Relaxed structures from a DFT study of interstitial H near the interface of pseudomorphic Al0.25Ga0.75N on GaN(0001)

They can include metastable forms and reference structures, such as a clean host or a free molecule. Learned potentials proposed many of the starting structures, and made any amorphous part.

A periodic cell (Al20Ga140HN160, charge +1), relaxed in r2SCAN:
321
Lattice="12.7344 0 0 0 11.0283 0 0 0 25.7721" pbc="T T T"
H 8.562 2.411 0.348
N 9.429 1.907 0.596
N 3.173 1.845 0.655
N 6.375 1.831 0.708
N 12.707 1.855 0.694
N 1.593 4.601 0.701
N 4.782 4.589 0.703
N 7.971 4.586 0.708
N 11.171 4.622 0.698
N 6.359 7.341 0.654
N 0.001 7.37 0.654
N 3.181 7.358 0.702
N 9.549 7.352 0.702
N 1.583 10.119 0.7
N 4.766 10.11 0.703
N 7.946 10.073 0.698
N 11.114 10.128 0.694
Ga 1.595 0.928 1.328
Ga 4.75 0.922 1.33
Ga 0.013 3.693 1.348
Ga 3.183 3.676 1.332
Ga 1.587 6.445 1.33
Ga 4.771 6.431 1.331
Ga 7.944 6.444 1.331
Ga 11.159 6.466 1.334
Ga -0.001 9.193 1.329
Ga 3.174 9.193 1.341
Ga 6.34 9.16 1.333
Ga 9.54 9.177 1.349
Ga 7.866 0.806 1.407
Ga 11.2 0.888 1.359
Ga 6.362 3.678 1.356
Ga 9.605 3.81 1.407
N 1.579 0.928 3.28
N 4.764 0.924 3.283
N 7.948 0.911 3.314
N 11.117 0.935 3.273
N 3.178 3.678 3.285
N 6.364 3.677 3.3
N 9.553 3.688 3.314
N 12.73 3.684 3.294
N 1.582 6.442 3.284
N 4.77 6.436 3.285
N 7.951 6.437 3.285
N 11.141 6.441 3.287
N 3.173 9.196 3.29
N 6.357 9.188 3.286
N 9.541 9.192 3.294
N 12.721 9.201 3.28
Ga 3.173 1.844 3.932
Ga 6.345 1.844 3.945
Ga 9.535 1.847 3.944
Ga 12.731 1.851 3.934
Ga 1.593 4.605 3.931
Ga 4.766 4.6 3.932
Ga 7.944 4.608 3.946
Ga 3.177 7.357 3.928
Ga 6.357 7.352 3.936
Ga 9.545 7.351 3.934
Ga 12.731 7.362 3.934
Ga 1.583 10.116 3.928
Ga 4.765 10.112 3.93
Ga 11.13 10.108 3.934
Ga 11.155 4.613 3.954
Ga 7.947 10.091 3.954
N 3.175 1.842 5.88
N 6.359 1.841 5.887
N 9.542 1.843 5.883
N 12.724 1.842 5.878
N 1.586 4.6 5.88
N 4.769 4.598 5.881
N 7.953 4.6 5.888
N 11.139 4.602 5.893
N 3.178 7.356 5.879
N 6.361 7.355 5.883
N 9.545 7.356 5.882
N 12.728 7.36 5.881
N 1.584 10.115 5.877
N 4.769 10.113 5.88
N 7.951 10.11 5.892
N 11.134 10.117 5.878
Ga 1.584 0.923 6.523
Ga 4.765 0.921 6.527
Ga 7.949 0.922 6.53
Ga 11.135 0.924 6.529
Ga 3.177 3.68 6.524
Ga 6.359 3.681 6.53
Ga 9.545 3.683 6.53
Ga 12.732 3.681 6.53
Ga 1.587 6.439 6.524
Ga 4.767 6.437 6.525
Ga 7.953 6.439 6.53
Ga 11.138 6.442 6.53
Ga 3.176 9.194 6.522
Ga 6.356 9.191 6.53
Ga 9.546 9.192 6.53
Ga 12.729 9.197 6.524
N 1.585 0.923 8.472
N 4.769 0.922 8.475
N 7.953 0.923 8.476
N 11.136 0.923 8.475
N 3.178 3.68 8.473
N 6.361 3.68 8.479
N 9.545 3.68 8.476
N 12.73 3.679 8.478
N 1.586 6.437 8.473
N 4.769 6.437 8.474
N 7.954 6.437 8.477
N 11.137 6.438 8.477
N 3.177 9.194 8.474
N 6.36 9.194 8.477
N 9.546 9.194 8.479
N 12.728 9.195 8.472
Ga 3.177 1.842 9.114
Ga 6.36 1.84 9.118
Ga 9.545 1.842 9.117
Ga 12.729 1.84 9.118
Ga 1.589 4.6 9.117
Ga 4.768 4.6 9.117
Ga 7.954 4.6 9.119
Ga 11.137 4.6 9.118
Ga 3.178 7.355 9.115
Ga 6.361 7.355 9.116
Ga 9.545 7.354 9.12
Ga 12.73 7.357 9.114
Ga 1.585 10.114 9.115
Ga 4.769 10.113 9.117
Ga 7.952 10.113 9.118
Ga 11.139 10.114 9.118
N 3.179 1.841 11.063
N 6.362 1.838 11.069
N 9.546 1.841 11.065
N 12.73 1.838 11.069
N 1.59 4.6 11.068
N 4.768 4.599 11.069
N 7.957 4.599 11.07
N 11.136 4.6 11.069
N 3.179 7.353 11.067
N 6.362 7.355 11.064
N 9.546 7.353 11.07
N 12.73 7.356 11.063
N 1.585 10.114 11.067
N 4.773 10.114 11.069
N 7.952 10.114 11.069
N 11.14 10.114 11.069
Ga 1.589 0.923 11.709
Ga 4.769 0.923 11.709
Ga 7.956 0.923 11.71
Ga 11.136 0.923 11.71
Ga 3.179 3.677 11.709
Ga 6.362 3.679 11.698
Ga 9.546 3.678 11.71
Ga 12.73 3.679 11.698
Ga 1.586 6.437 11.708
Ga 4.772 6.437 11.709
Ga 7.953 6.437 11.71
Ga 11.14 6.437 11.709
Ga 3.179 9.193 11.697
Ga 6.362 9.191 11.709
Ga 9.546 9.194 11.699
Ga 12.73 9.192 11.709
N 6.363 3.678 13.644
N 12.731 3.679 13.643
N 3.18 9.193 13.643
N 9.547 9.193 13.644
N 1.619 0.939 13.666
N 4.741 0.939 13.667
N 7.986 0.94 13.668
N 11.108 0.939 13.668
N 3.18 3.643 13.666
N 9.547 3.643 13.668
N 1.557 6.454 13.666
N 4.803 6.454 13.666
N 7.924 6.453 13.667
N 11.17 6.454 13.667
N 6.363 9.157 13.667
N 12.731 9.157 13.667
Al 3.18 1.841 14.269
Ga 6.364 1.841 14.283
Al 9.547 1.84 14.271
Ga 12.731 1.841 14.282
Ga 1.589 4.598 14.282
Ga 4.772 4.598 14.282
Ga 7.955 4.597 14.283
Ga 11.139 4.597 14.282
Ga 3.18 7.355 14.282
Al 6.364 7.354 14.27
Ga 9.547 7.355 14.282
Al 12.731 7.354 14.269
Ga 1.589 10.112 14.282
Ga 4.771 10.111 14.282
Ga 7.955 10.112 14.283
Ga 11.139 10.112 14.283
N 3.182 1.84 16.163
N 9.548 1.84 16.165
N 6.365 1.875 16.24
N 12.732 1.875 16.239
N 1.559 4.579 16.238
N 4.804 4.579 16.239
N 7.926 4.579 16.24
N 11.171 4.579 16.239
N 3.181 7.39 16.239
N 6.364 7.354 16.164
N 9.548 7.389 16.238
N 12.732 7.354 16.163
N 1.621 10.093 16.238
N 4.742 10.093 16.238
N 7.987 10.093 16.24
N 11.109 10.093 16.24
Ga 1.596 0.924 16.838
Ga 4.767 0.924 16.839
Ga 7.962 0.924 16.84
Ga 11.134 0.924 16.839
Ga 3.182 3.671 16.839
Al 6.364 3.678 16.835
Ga 9.548 3.671 16.84
Al 12.733 3.678 16.834
Ga 1.584 6.438 16.839
Ga 4.779 6.438 16.84
Ga 7.95 6.439 16.839
Ga 11.146 6.439 16.838
Al 3.181 9.192 16.836
Ga 6.364 9.185 16.839
Al 9.548 9.191 16.834
Ga 12.733 9.185 16.838
N 0 3.678 18.728
N 6.365 3.677 18.729
N 3.182 9.191 18.729
N 9.549 9.19 18.728
N 1.625 0.939 18.798
N 4.741 0.939 18.799
N 7.99 0.939 18.801
N 11.109 0.939 18.801
N 3.183 3.639 18.799
N 9.549 3.639 18.801
N 1.558 6.454 18.798
N 4.806 6.453 18.799
N 7.924 6.454 18.799
N 11.175 6.455 18.798
N 0 9.153 18.798
N 6.364 9.152 18.798
Ga 0.002 1.847 19.392
Al 3.183 1.84 19.397
Ga 6.364 1.846 19.395
Al 9.55 1.839 19.397
Ga 1.587 4.594 19.397
Ga 4.779 4.593 19.399
Ga 7.95 4.594 19.395
Ga 11.149 4.595 19.393
Al 0 7.353 19.396
Ga 3.182 7.36 19.398
Al 6.365 7.353 19.397
Ga 9.549 7.359 19.396
Ga 1.597 10.107 19.397
Ga 4.768 10.107 19.398
Ga 7.962 10.104 19.394
Ga 11.136 10.104 19.392
N 3.184 1.84 21.29
N 9.552 1.838 21.295
N 0.001 7.353 21.289
N 6.365 7.352 21.291
N 0.004 1.879 21.356
N 6.364 1.877 21.359
N 1.56 4.578 21.359
N 4.809 4.576 21.361
N 7.924 4.578 21.359
N 11.178 4.58 21.356
N 3.183 7.391 21.36
N 9.55 7.39 21.359
N 1.624 10.092 21.36
N 4.741 10.091 21.36
N 7.989 10.086 21.357
N 11.109 10.086 21.356
Ga 7.956 0.917 21.94
Ga 11.148 0.917 21.932
Ga 9.552 3.68 21.94
Ga 1.601 0.923 21.955
Ga 4.766 0.922 21.956
Al 0.003 3.68 21.955
Ga 3.184 3.671 21.958
Al 6.366 3.676 21.96
Ga 1.586 6.438 21.957
Ga 4.779 6.436 21.958
Ga 7.951 6.439 21.955
Ga 11.15 6.44 21.955
Ga 0.002 9.182 21.954
Al 3.182 9.19 21.96
Ga 6.362 9.181 21.956
Al 9.549 9.188 21.955
N 1.628 0.942 23.919
N 4.739 0.938 23.921
N 7.995 0.933 23.908
N 11.129 0.928 23.903
N 3.185 3.638 23.919
N 9.557 3.638 23.908
N 0.002 3.68 23.854
N 6.372 3.673 23.862
N 1.556 6.455 23.919
N 4.808 6.451 23.919
N 7.924 6.454 23.92
N 11.177 6.456 23.918
N 6.363 9.148 23.919
N -0.001 9.152 23.918
N 3.18 9.191 23.857
N 9.548 9.19 23.855
Al 9.578 1.822 24.404
Ga 0.009 1.849 24.503
Al 3.183 1.842 24.525
Ga 6.362 1.836 24.509
Ga 1.593 4.598 24.516
Ga 4.779 4.593 24.519
Ga 7.959 4.599 24.509
Ga 11.152 4.599 24.508
Al 6.362 7.349 24.525
Al 0.002 7.355 24.524
Ga 3.183 7.357 24.518
Ga 9.551 7.355 24.516
Ga 1.595 10.109 24.515
Ga 4.767 10.105 24.518
Ga 7.957 10.1 24.509
Ga 11.138 10.099 24.503

A periodic cell (Al20Ga140HN160, charge +1), relaxed in r2SCAN:
321
Lattice="12.7344 0 0 0 11.0283 0 0 0 25.7721" pbc="T T T"
N 0.006 1.84 0.708
N 3.195 1.833 0.658
N 6.389 1.827 0.689
N 9.561 1.851 0.688
N 1.597 4.592 0.707
N 4.786 4.584 0.704
N 7.963 4.595 0.711
N 11.151 4.598 0.711
N 3.187 7.35 0.708
N 6.366 7.349 0.665
N 0.003 7.354 0.664
N 9.552 7.355 0.708
N 1.595 10.107 0.708
N 4.774 10.103 0.71
N 7.954 10.097 0.742
N 11.14 10.111 0.716
Ga 1.603 0.919 1.34
Ga 4.771 0.912 1.343
Ga 3.187 3.666 1.339
Ga 1.588 6.434 1.34
Ga 4.779 6.429 1.341
Ga 7.955 6.439 1.345
Ga 11.154 6.439 1.344
Ga 0.004 9.183 1.344
Ga 7.98 0.919 1.351
Ga 11.153 0.921 1.354
Ga 0.007 3.677 1.353
Ga 6.377 3.679 1.354
Ga 9.559 3.689 1.361
Ga 3.179 9.184 1.354
Ga 6.35 9.169 1.367
Ga 9.563 9.181 1.37
N 1.598 0.919 3.29
N 4.78 0.919 3.288
N 7.965 0.918 3.292
N 11.145 0.92 3.299
N 0.003 3.676 3.299
N 3.187 3.672 3.289
N 6.371 3.67 3.295
N 9.554 3.677 3.302
N 1.592 6.433 3.291
N 4.779 6.43 3.291
N 7.958 6.434 3.294
N 11.146 6.435 3.294
N 0.001 9.188 3.293
N 3.185 9.189 3.299
N 6.365 9.184 3.305
N 9.553 9.189 3.308
Ga 0.006 1.838 3.939
Ga 3.187 1.838 3.938
Ga 6.371 1.835 3.94
Ga 9.556 1.839 3.944
Ga 1.596 4.595 3.935
Ga 4.776 4.592 3.935
Ga 7.961 4.596 3.941
Ga 11.148 4.598 3.941
Ga 3.185 7.349 3.936
Ga 6.367 7.346 3.946
Ga 9.553 7.348 3.942
Ga 0.003 7.352 3.94
Ga 1.593 10.109 3.937
Ga 4.774 10.109 3.941
Ga 7.96 10.107 3.942
Ga 11.148 10.109 3.942
N 0.002 1.838 5.888
N 3.186 1.837 5.886
N 6.369 1.837 5.887
N 9.552 1.838 5.89
N 1.594 4.595 5.885
N 4.777 4.594 5.885
N 7.96 4.595 5.888
N 11.145 4.596 5.889
N 0.001 7.352 5.889
N 3.185 7.351 5.886
N 6.368 7.351 5.892
N 9.551 7.351 5.89
N 1.593 10.109 5.886
N 4.776 10.11 5.889
N 7.959 10.109 5.889
N 11.144 10.109 5.89
Ga 1.593 0.918 6.528
Ga 4.776 0.919 6.53
Ga 7.96 0.918 6.531
Ga 11.145 0.919 6.53
Ga 0.003 3.676 6.529
Ga 3.185 3.676 6.527
Ga 6.368 3.676 6.53
Ga 9.552 3.677 6.529
Ga 1.593 6.432 6.527
Ga 4.775 6.431 6.529
Ga 7.96 6.432 6.532
Ga 11.144 6.433 6.53
Ga 0.002 9.19 6.529
Ga 3.183 9.189 6.529
Ga 6.367 9.19 6.53
Ga 9.552 9.19 6.531
N 1.592 0.919 8.479
N 4.776 0.919 8.48
N 7.959 0.919 8.481
N 11.143 0.919 8.48
N 0 3.676 8.482
N 3.184 3.676 8.478
N 6.367 3.676 8.482
N 9.55 3.677 8.48
N 1.592 6.433 8.478
N 4.774 6.433 8.479
N 7.959 6.433 8.481
N 11.142 6.434 8.48
N 0 9.191 8.48
N 3.183 9.19 8.481
N 6.367 9.191 8.48
N 9.55 9.191 8.483
Ga 0 1.837 9.118
Ga 3.183 1.839 9.116
Ga 6.367 1.837 9.12
Ga 9.551 1.839 9.117
Ga 1.593 4.596 9.118
Ga 4.774 4.596 9.119
Ga 7.96 4.596 9.12
Ga 11.142 4.596 9.119
Ga 0 7.353 9.116
Ga 3.183 7.351 9.118
Ga 6.366 7.352 9.117
Ga 9.551 7.351 9.12
Ga 1.59 10.11 9.118
Ga 4.776 10.11 9.119
Ga 7.957 10.11 9.12
Ga 11.143 10.11 9.119
N 3.182 1.839 11.067
N 6.366 1.836 11.074
N 9.549 1.839 11.068
N 12.733 1.836 11.072
N 1.593 4.598 11.072
N 4.772 4.597 11.073
N 7.96 4.597 11.073
N 11.139 4.597 11.073
N -0.001 7.353 11.067
N 3.182 7.35 11.072
N 6.365 7.353 11.068
N 9.549 7.351 11.073
N 1.588 10.112 11.072
N 4.776 10.112 11.073
N 7.955 10.112 11.074
N 11.143 10.112 11.073
Ga 1.591 0.921 11.71
Ga 4.772 0.921 11.71
Ga 7.959 0.921 11.711
Ga 11.139 0.921 11.71
Ga 3.182 3.675 11.71
Ga 6.365 3.677 11.7
Ga 9.549 3.675 11.711
Ga 12.733 3.677 11.698
Ga 1.588 6.435 11.71
Ga 4.775 6.435 11.71
Ga 7.956 6.435 11.71
Ga 11.143 6.435 11.71
Ga 3.181 9.191 11.698
Ga 6.365 9.19 11.71
Ga 9.549 9.191 11.7
Ga 12.733 9.189 11.71
N 6.364 3.678 13.648
N 12.731 3.678 13.646
N 3.18 9.192 13.646
N 9.547 9.192 13.648
N 1.619 0.938 13.67
N 4.741 0.939 13.671
N 7.987 0.939 13.672
N 11.108 0.939 13.671
N 3.18 3.642 13.67
N 9.548 3.642 13.671
N 1.558 6.453 13.67
N 4.803 6.453 13.67
N 7.925 6.453 13.67
N 11.171 6.453 13.67
N 6.364 9.156 13.671
N 12.731 9.156 13.67
Al 3.179 1.84 14.27
Ga 6.364 1.84 14.283
Al 9.548 1.84 14.272
Ga 12.732 1.841 14.282
Ga 1.588 4.597 14.283
Ga 4.771 4.597 14.281
Ga 7.956 4.597 14.281
Ga 11.141 4.597 14.282
Ga 3.18 7.354 14.282
Al 6.364 7.353 14.27
Ga 9.548 7.354 14.283
Al 12.732 7.354 14.271
Ga 1.588 10.111 14.283
Ga 4.771 10.11 14.281
Ga 7.956 10.111 14.283
Ga 11.14 10.111 14.283
N 3.178 1.841 16.166
N 9.547 1.841 16.169
N 6.362 1.876 16.245
N 12.73 1.877 16.241
N 1.557 4.58 16.242
N 4.801 4.581 16.24
N 7.925 4.581 16.24
N 11.171 4.581 16.241
N 3.179 7.39 16.241
N 6.363 7.354 16.166
N 9.547 7.39 16.242
N 12.731 7.355 16.167
N 1.618 10.094 16.242
N 4.739 10.092 16.241
N 7.986 10.094 16.245
N 11.108 10.094 16.242
Ga 1.592 0.924 16.839
Ga 4.761 0.923 16.834
Ga 7.961 0.925 16.838
Ga 11.135 0.924 16.838
Ga 3.179 3.672 16.839
Al 6.362 3.683 16.831
Ga 9.548 3.675 16.836
Al 12.731 3.679 16.837
Ga 1.581 6.439 16.84
Ga 4.776 6.439 16.839
Ga 7.949 6.44 16.839
Ga 11.145 6.439 16.84
Al 3.177 9.192 16.836
Ga 6.36 9.184 16.836
Al 9.548 9.192 16.835
Ga 12.73 9.186 16.841
N 6.361 3.686 18.727
N 12.73 3.679 18.732
N 3.176 9.192 18.732
N 9.547 9.192 18.732
N 1.618 0.94 18.801
N 4.731 0.938 18.797
N 7.985 0.943 18.809
N 11.107 0.94 18.801
N 3.178 3.641 18.801
N 9.548 3.646 18.798
N 1.553 6.455 18.802
N 4.802 6.456 18.801
N 7.921 6.456 18.802
N 11.172 6.456 18.802
N 6.359 9.152 18.799
N 12.727 9.156 18.803
Al 3.174 1.841 19.396
Al 9.555 1.849 19.384
Ga 12.731 1.849 19.398
Ga 6.347 1.855 19.368
Ga 1.582 4.596 19.4
Ga 4.772 4.598 19.398
Ga 7.951 4.597 19.396
Ga 11.147 4.597 19.399
Ga 3.177 7.361 19.4
Al 6.361 7.352 19.398
Ga 9.547 7.359 19.399
Al 12.73 7.356 19.401
Ga 1.591 10.108 19.4
Ga 4.761 10.105 19.395
Ga 7.957 10.099 19.382
Ga 11.133 10.109 19.401
N 3.175 1.84 21.291
N 9.547 1.85 21.284
N 6.335 1.892 21.344
N 6.362 7.354 21.293
N 12.73 7.357 21.294
N 12.729 1.881 21.363
N 1.556 4.579 21.363
N 4.803 4.58 21.362
N 7.923 4.579 21.362
N 11.173 4.581 21.363
N 3.179 7.392 21.362
N 9.544 7.393 21.364
N 1.617 10.092 21.363
N 4.735 10.09 21.361
N 7.98 10.097 21.357
N 11.099 10.096 21.369
Ga 7.925 0.95 21.814
Ga 4.75 0.918 21.947
Ga 1.591 0.922 21.961
Ga 11.139 0.93 21.957
Ga 3.178 3.671 21.96
Al 6.362 3.689 21.952
Ga 9.551 3.682 21.96
Al 12.733 3.681 21.965
Ga 1.581 6.439 21.964
Ga 4.773 6.439 21.959
Ga 7.947 6.44 21.962
Ga 11.148 6.442 21.961
Al 3.173 9.189 21.963
Ga 6.355 9.181 21.955
Al 9.543 9.188 21.959
Ga 12.728 9.186 21.965
H 8.932 0.336 23.553
N 1.63 0.935 23.921
N 4.753 0.927 23.914
N 8.12 0.885 23.878
N 11.101 0.95 23.928
N 3.188 3.628 23.921
N 0.003 3.678 23.861
N 6.388 3.658 23.854
N 9.562 3.667 23.924
N 4.804 6.439 23.92
N 1.554 6.453 23.923
N 7.92 6.456 23.924
N 11.18 6.466 23.921
N 6.337 9.127 23.921
N 3.176 9.186 23.859
N 9.531 9.203 23.866
N 12.726 9.156 23.925
Ga 0.015 1.847 24.53
Al 3.178 1.835 24.535
Ga 6.292 1.877 24.549
Ga 1.592 4.594 24.529
Ga 4.772 4.589 24.528
Ga 7.964 4.606 24.536
Ga 11.166 4.616 24.533
Al 6.351 7.327 24.541
Ga 9.556 7.349 24.53
Al 0.003 7.358 24.539
Ga 3.178 7.351 24.53
Ga 1.591 10.105 24.531
Ga 4.752 10.091 24.537
Ga 11.143 10.108 24.544
Al 9.628 1.931 24.598
Ga 7.907 9.967 24.612

A periodic cell (Al20Ga140HN160, net moment 1 μB), relaxed in r2SCAN:
321
Lattice="12.7344 0 0 0 11.0283 0 0 0 25.7721" pbc="T T T"
N 3.181 1.84 0.665
N 6.364 1.841 0.717
N 9.549 1.839 0.67
N 12.732 1.842 0.71
N 1.588 4.596 0.711
N 4.771 4.598 0.716
N 7.955 4.597 0.717
N 11.146 4.598 0.716
N 3.181 7.357 0.71
N 6.364 7.353 0.665
N 9.549 7.355 0.711
N 12.733 7.355 0.665
N 1.591 10.111 0.71
N 4.771 10.11 0.71
N 7.958 10.106 0.716
N 11.139 10.11 0.71
Ga 1.594 0.924 1.335
Ga 4.766 0.923 1.339
Ga 7.962 0.921 1.337
Ga 11.136 0.923 1.337
Ga -0.001 3.678 1.35
Ga 3.179 3.671 1.338
Ga 6.363 3.679 1.349
Ga 9.551 3.673 1.337
Ga 1.584 6.438 1.336
Ga 4.777 6.44 1.338
Ga 7.952 6.44 1.339
Ga 11.147 6.44 1.338
Ga 3.18 9.193 1.347
Ga 6.363 9.185 1.338
Ga 9.55 9.191 1.349
Ga 12.732 9.187 1.335
N 1.591 0.922 3.291
N 4.77 0.922 3.293
N 7.958 0.922 3.292
N 11.139 0.922 3.293
N 3.181 3.675 3.293
N 6.364 3.678 3.3
N 9.549 3.676 3.293
N 12.733 3.678 3.3
N 1.588 6.436 3.292
N 4.774 6.437 3.293
N 7.955 6.437 3.294
N 11.142 6.437 3.293
N 3.181 9.192 3.299
N 6.364 9.19 3.293
N 9.549 9.192 3.3
N 12.732 9.19 3.291
Ga 3.181 1.84 3.934
Ga 6.365 1.839 3.929
Ga 9.549 1.84 3.933
Ga 12.732 1.839 3.93
Ga 1.59 4.598 3.93
Ga 4.772 4.598 3.93
Ga 7.958 4.598 3.929
Ga 11.14 4.598 3.93
Ga 3.181 7.354 3.93
Ga 6.365 7.354 3.934
Ga 9.549 7.353 3.931
Ga 12.732 7.354 3.933
Ga 1.589 10.112 3.929
Ga 4.773 10.111 3.93
Ga 7.956 10.111 3.929
Ga 11.142 10.111 3.93
N 3.181 1.84 5.887
N 6.365 1.839 5.884
N 9.549 1.84 5.886
N 12.732 1.839 5.885
N 1.59 4.597 5.885
N 4.773 4.597 5.885
N 7.957 4.597 5.885
N 11.14 4.597 5.885
N 3.181 7.354 5.885
N 6.365 7.354 5.887
N 9.549 7.354 5.885
N 12.732 7.354 5.886
N 1.589 10.111 5.884
N 4.773 10.111 5.885
N 7.957 10.111 5.885
N 11.141 10.111 5.885
Ga 1.589 0.92 6.522
Ga 4.773 0.921 6.521
Ga 7.956 0.921 6.521
Ga 11.141 0.921 6.521
Ga 3.181 3.678 6.522
Ga 6.365 3.678 6.521
Ga 9.549 3.678 6.521
Ga 12.732 3.678 6.521
Ga 1.59 6.435 6.522
Ga 4.772 6.435 6.522
Ga 7.957 6.435 6.522
Ga 11.14 6.435 6.522
Ga 3.181 9.192 6.521
Ga 6.365 9.193 6.522
Ga 9.549 9.192 6.521
Ga 12.732 9.193 6.521
N 1.589 0.921 8.476
N 4.773 0.921 8.476
N 7.956 0.921 8.475
N 11.14 0.921 8.475
N 3.181 3.678 8.476
N 6.365 3.678 8.477
N 9.549 3.678 8.475
N 12.732 3.678 8.478
N 1.59 6.435 8.476
N 4.773 6.435 8.476
N 7.957 6.435 8.476
N 11.14 6.435 8.476
N 3.181 9.192 8.478
N 6.365 9.192 8.476
N 9.549 9.192 8.478
N 12.732 9.192 8.476
Ga 3.181 1.84 9.111
Ga 6.365 1.839 9.113
Ga 9.549 1.84 9.11
Ga 12.732 1.839 9.113
Ga 1.591 4.598 9.113
Ga 4.772 4.598 9.113
Ga 7.958 4.598 9.113
Ga 11.139 4.598 9.113
Ga 3.181 7.353 9.113
Ga 6.365 7.354 9.111
Ga 9.549 7.353 9.113
Ga 12.732 7.354 9.111
Ga 1.589 10.112 9.113
Ga 4.774 10.112 9.113
Ga 7.956 10.112 9.113
Ga 11.142 10.112 9.113
N 3.182 1.84 11.063
N 6.365 1.837 11.068
N 9.549 1.84 11.063
N 12.732 1.837 11.068
N 1.592 4.598 11.068
N 4.771 4.598 11.068
N 7.959 4.598 11.068
N 11.138 4.598 11.068
N 3.181 7.351 11.068
N 6.365 7.354 11.063
N 9.549 7.351 11.068
N 12.733 7.354 11.063
N 1.587 10.112 11.068
N 4.775 10.112 11.068
N 7.955 10.112 11.068
N 11.143 10.112 11.068
Ga 1.591 0.922 11.707
Ga 4.771 0.922 11.707
Ga 7.958 0.922 11.706
Ga 11.139 0.922 11.707
Ga 3.181 3.676 11.707
Ga 6.365 3.678 11.695
Ga 9.549 3.676 11.707
Ga 12.732 3.678 11.696
Ga 1.588 6.436 11.707
Ga 4.775 6.436 11.707
Ga 7.955 6.436 11.707
Ga 11.142 6.436 11.707
Ga 3.181 9.192 11.696
Ga 6.365 9.19 11.706
Ga 9.549 9.192 11.695
Ga 12.732 9.19 11.707
N 6.365 3.678 13.642
N 12.732 3.678 13.642
N 3.181 9.191 13.643
N 9.549 9.192 13.642
N 1.621 0.938 13.666
N 4.742 0.938 13.666
N 7.988 0.939 13.665
N 11.11 0.938 13.666
N 3.181 3.642 13.666
N 9.549 3.642 13.666
N 1.559 6.452 13.667
N 4.804 6.453 13.666
N 7.926 6.453 13.666
N 11.172 6.453 13.666
N 6.365 9.156 13.665
N 12.732 9.156 13.666
Al 3.181 1.84 14.269
Ga 6.365 1.84 14.281
Al 9.549 1.84 14.268
Ga 12.733 1.84 14.282
Ga 1.59 4.596 14.284
Ga 4.773 4.597 14.282
Ga 7.957 4.597 14.281
Ga 11.141 4.597 14.282
Ga 3.182 7.354 14.284
Al 6.364 7.354 14.269
Ga 9.55 7.355 14.282
Al 12.733 7.354 14.271
Ga 1.59 10.111 14.283
Ga 4.773 10.11 14.282
Ga 7.957 10.11 14.282
Ga 11.14 10.11 14.282
N 3.18 1.841 16.162
N 9.55 1.839 16.162
N -0.001 1.876 16.238
N 6.364 1.875 16.237
N 1.559 4.579 16.24
N 4.803 4.58 16.237
N 7.926 4.58 16.237
N 11.173 4.58 16.238
N 3.182 7.389 16.24
N 6.364 7.355 16.162
N 9.55 7.391 16.237
N 12.733 7.353 16.164
N 1.621 10.093 16.239
N 4.742 10.091 16.237
N 7.988 10.092 16.237
N 11.11 10.092 16.237
Ga 1.596 0.924 16.843
Ga 4.765 0.923 16.839
Ga 7.963 0.923 16.839
Ga 11.136 0.923 16.84
Ga 3.182 3.671 16.845
Al 6.364 3.678 16.835
Ga 9.55 3.671 16.839
Al 12.733 3.678 16.84
Ga 1.584 6.438 16.845
Ga 4.78 6.438 16.845
Ga 7.951 6.441 16.839
Ga 11.147 6.438 16.844
Al 3.181 9.191 16.84
Ga 6.365 9.185 16.843
Al 9.549 9.193 16.839
Ga 12.732 9.184 16.844
N 6.365 3.678 18.725
N 12.732 3.678 18.732
N 3.181 9.19 18.731
N 9.549 9.194 18.731
N 1.622 0.939 18.8
N 4.734 0.937 18.793
N 7.99 0.94 18.794
N 11.111 0.938 18.794
N 3.183 3.64 18.802
N 9.55 3.64 18.795
N 1.557 6.453 18.801
N 4.807 6.453 18.802
N 7.924 6.461 18.793
N 11.173 6.454 18.801
N 6.365 9.156 18.8
N 12.732 9.152 18.801
Al 3.18 1.839 19.404
Ga 6.361 1.843 19.39
Al 9.553 1.838 19.393
Ga 12.732 1.846 19.405
Ga 1.585 4.593 19.407
Ga 4.782 4.592 19.409
Ga 7.952 4.599 19.39
Ga 11.145 4.593 19.406
Ga 3.182 7.359 19.407
Al 6.365 7.356 19.404
Ga 9.549 7.363 19.405
Al 12.733 7.353 19.405
Ga 1.595 10.107 19.406
Ga 4.766 10.107 19.405
Ga 7.963 10.11 19.406
Ga 11.136 10.108 19.405
N 3.177 1.839 21.293
N 9.568 1.829 21.275
N 6.34 1.862 21.338
N 7.925 4.608 21.339
N -0.001 7.352 21.294
N 6.363 7.36 21.294
N 0.001 1.878 21.364
N 1.558 4.576 21.365
N 4.815 4.573 21.368
N 11.172 4.577 21.365
N 3.182 7.388 21.365
N 9.552 7.398 21.363
N 1.623 10.09 21.364
N 4.736 10.088 21.363
N 7.99 10.095 21.365
N 11.111 10.09 21.364
Ga 1.595 0.923 21.968
Ga 4.757 0.919 21.965
Ga 7.962 0.934 21.964
Ga 11.14 0.922 21.966
Ga 3.186 3.67 21.968
Al 6.383 3.667 21.97
Ga 9.541 3.667 21.964
Al 12.732 3.677 21.969
Ga 1.584 6.436 21.969
Ga 4.782 6.435 21.968
Ga 11.146 6.438 21.968
Ga 7.951 6.451 21.965
Al 3.18 9.188 21.969
Ga 6.364 9.188 21.968
Al 9.55 9.196 21.969
Ga 12.733 9.182 21.968
H 7.926 2.777 22.8
N 1.624 0.941 23.926
N 4.736 0.94 23.925
N 7.991 0.922 23.945
N 11.106 0.941 23.925
N 3.178 3.637 23.926
N 9.565 3.648 23.944
N 0.001 3.678 23.863
N 6.349 3.687 23.883
N 1.555 6.455 23.927
N 4.805 6.457 23.926
N 7.922 6.456 23.925
N 11.178 6.458 23.926
N 6.362 9.148 23.926
N 3.18 9.193 23.862
N 9.55 9.189 23.863
N 12.733 9.153 23.926
Al 3.18 1.84 24.538
Ga 6.359 1.839 24.54
Al 9.552 1.838 24.546
Ga 12.732 1.845 24.529
Ga 1.586 4.595 24.529
Ga 4.761 4.603 24.537
Ga 7.954 4.602 24.54
Ga 11.158 4.603 24.536
Al 0 7.357 24.538
Ga 3.18 7.361 24.529
Al 6.363 7.352 24.538
Ga 9.551 7.357 24.529
Ga 1.593 10.11 24.529
Ga 4.768 10.108 24.529
Ga 7.96 10.092 24.536
Ga 11.137 10.109 24.529
